Relaxed point defects in RhTc2O6 (P-31m)

Each is one defect in a periodic cell, named by the atoms that it adds and removes. Nearby atoms may have rearranged, and its site needn't be the most stable one. Unless it was free, the lattice is the bulk crystal's, which may come from another functional.

One O vacancy (O47Rh8Tc16), relaxed in r2SCAN:
71
Lattice="4.7414 8.2124 0 4.7414 -8.2124 0 0 0 -9.5098" pbc="T T T"
O 3.98 -6.871 -8.312
O 3.918 -4.091 -8.29
O 6.337 -2.762 -8.315
O 1.613 -2.707 -8.308
O 3.951 -1.354 -8.318
O 6.31 0 -8.319
O 3.951 1.354 -8.318
O 1.613 2.707 -8.308
O 6.337 2.762 -8.315
O 3.918 4.091 -8.29
O 3.98 6.871 -8.312
Tc 4.691 -5.476 -7.131
Tc 4.758 -2.706 -7.14
Tc 2.398 -1.456 -7.09
Tc 7.116 -1.373 -7.148
Tc 7.116 1.373 -7.148
Tc 2.398 1.456 -7.09
Tc 4.758 2.706 -7.14
Tc 4.691 5.476 -7.131
O 5.505 -6.878 -6.011
O 5.561 -4.11 -5.993
O 7.878 -2.77 -5.962
O 5.53 -1.337 -5.969
O 3.179 0 -5.994
O 7.926 0 -5.982
O 5.53 1.337 -5.969
O 7.878 2.77 -5.962
O 5.561 4.11 -5.993
O 5.505 6.878 -6.011
O 3.212 -2.696 -5.866
O 3.212 2.696 -5.866
Rh 0 0 -4.771
Rh 4.743 0 -4.757
Rh 7.103 -4.12 -4.75
Rh 7.103 4.12 -4.75
O 3.961 -6.854 -3.568
O 6.319 -5.471 -3.562
O 6.32 -2.75 -3.568
O 1.557 0 -3.563
O 6.32 2.75 -3.568
O 6.319 5.471 -3.562
O 3.961 6.854 -3.568
O 3.913 -4.104 -3.53
O 3.964 -1.334 -3.536
O 6.32 0 -3.524
O 3.964 1.334 -3.536
O 3.913 4.104 -3.53
Tc 4.737 -5.485 -2.389
Tc 4.731 -2.726 -2.37
Tc 2.366 -1.359 -2.387
Tc 7.118 -1.42 -2.387
Tc 2.366 1.359 -2.387
Tc 7.118 1.42 -2.387
Tc 4.731 2.726 -2.37
Tc 4.737 5.485 -2.389
O 7.884 0 -1.252
O 5.507 -6.863 -1.215
O 5.546 -4.11 -1.221
O 7.88 -2.762 -1.199
O 3.146 -2.744 -1.211
O 5.518 -1.363 -1.205
O 3.15 0 -1.178
O 5.518 1.363 -1.205
O 3.146 2.744 -1.211
O 7.88 2.762 -1.199
O 5.546 4.11 -1.221
O 5.507 6.863 -1.215
Rh 2.365 -4.085 -0.006
Rh 4.738 0 -0.009
Rh 9.465 0 -0.036
Rh 2.365 4.085 -0.006
